Relaxed crystal structures

Hg3ZnF4 (P21/c), relaxed in r2SCAN+rVV10:
{"group": "P2_1/c", "cell": {"a": 9.071, "b": 5.452, "c": 5.516, "beta": 108.12}, "sites": [["Zn", "2a", 0, 0, 0], ["Hg", "2d", 0.5, 0, 0.5], ["Hg", "4e", 0.2902, -0.0334, 0.7317], ["F", "4e", 0.2248, 0.079, 0.0982], ["F", "4e", 0.9537, 0.1858, 0.2885]]}

Hg3ZnF4 (P21/c), relaxed in r2SCAN+rVV10:
{"group": "P2_1/c", "cell": {"a": 18.637, "b": 5.115, "c": 5.41, "beta": 87.07}, "sites": [["Zn", "4e", 0.0655, 0, 0.816], ["Hg", "4e", 0.2124, 0.9669, 0.407], ["Hg", "4e", 0.3154, -0.0121, 0.0594], ["Hg", "4e", 0.417, 0.0086, 0.7083], ["F", "4e", 0.1705, 0.0934, 0.8106], ["F", "4e", 0.0344, 0.1681, 0.1448], ["F", "4e", 0.0966, 0.8281, 0.4975], ["F", "4e", 0.4577, 0.9952, 0.3006]]}

Hg3ZnF4 (P21/c), relaxed in r2SCAN+rVV10:
{"group": "P2_1/c", "cell": {"a": 18.24, "b": 5.159, "c": 5.466, "beta": 93.74}, "sites": [["Zn", "4e", 0.0664, -0.0012, 0.6917], ["Hg", "4e", 0.2109, 0.9532, 0.3058], ["Hg", "4e", 0.3134, 0.9869, 0.989], ["Hg", "4e", 0.4159, 0.014, 0.6763], ["F", "4e", 0.1682, 0.1246, 0.6571], ["F", "4e", 0.0324, 0.3227, 0.8593], ["F", "4e", 0.1061, 0.7025, 0.4794], ["F", "4e", 0.456, 0.9879, 0.2873]]}

Hg3ZnF4 (R-3), relaxed in r2SCAN+rVV10:
{"group": "R-3", "cell": {"a": 5.736, "c": 35.131}, "sites": [["Zn", "6c", 0, 0, 0.1268], ["F", "6c", 0, 0, 0.18], ["F", "18f", 0.2092, -0.1285, 0.1023], ["Hg", "6c", 0, 0, 0.2413], ["Hg", "6c", 0, 0, 0.3148], ["Hg", "6c", 0, 0, 0.3895]]}

Cd3ZnO4 (Pmn21), relaxed in r2SCAN+rVV10:
{"group": "Pmn2_1", "cell": {"a": 7.035, "b": 6.103, "c": 5.533}, "sites": [["Zn", "2a", 0, 0.8292, 0], ["Cd", "4b", 0.2475, 0.3309, 0.998], ["Cd", "2a", 0, 0.1584, 0.496], ["O", "4b", 0.233, 0.6772, 0.8973], ["O", "2a", 0, 0.1359, 0.8948], ["O", "2a", 0, 0.8259, 0.3543]]}

Cd3ZnO4 (R32), relaxed in r2SCAN+rVV10:
{"group": "R32", "cell": {"a": 8.456, "c": 21.162}, "sites": [["Zn", "9d", 0.2404, 0, 0], ["Cd", "9e", 0.2584, 0, 0.5], ["Cd", "18f", 0.6676, 0.0803, 0.0788], ["O", "9d", 0.7773, 0, 0], ["O", "9e", 0.7406, 0, 0.5], ["O", "18f", 0.9334, 0.3356, 0.075]]}

Cd3ZnO4 (R-3m), relaxed in r2SCAN+rVV10:
{"group": "R-3m", "cell": {"a": 3.229, "c": 31.961}, "sites": [["Zn", "3a", 0, 0, 0], ["Cd", "3b", 0, 0, 0.5], ["Cd", "6c", 0, 0, 0.2537], ["O", "6c", 0, 0, 0.1231], ["O", "6c", 0, 0, 0.3688]]}

ZnAu3O4 (R-3m), relaxed in r2SCAN+rVV10:
{"group": "R-3m", "cell": {"a": 6.246, "c": 24.976}, "sites": [["Au", "9e", 0.5, 0, 0], ["Au", "9d", 0.5, 0, 0.5], ["Zn", "6c", 0, 0, 0.0535], ["O", "6c", 0, 0, 0.1311], ["O", "18h", 0.1798, 0.8202, 0.0396]]}

Ag3ZnO4 (R-3m), relaxed in r2SCAN+rVV10:
{"group": "R-3m", "cell": {"a": 6.181, "c": 25.657}, "sites": [["Ag", "9e", 0.5, 0, 0], ["Ag", "9d", 0.5, 0, 0.5], ["Zn", "6c", 0, 0, 0.0534], ["O", "6c", 0, 0, 0.1278], ["O", "18h", 0.1796, 0.8204, 0.0396]]}
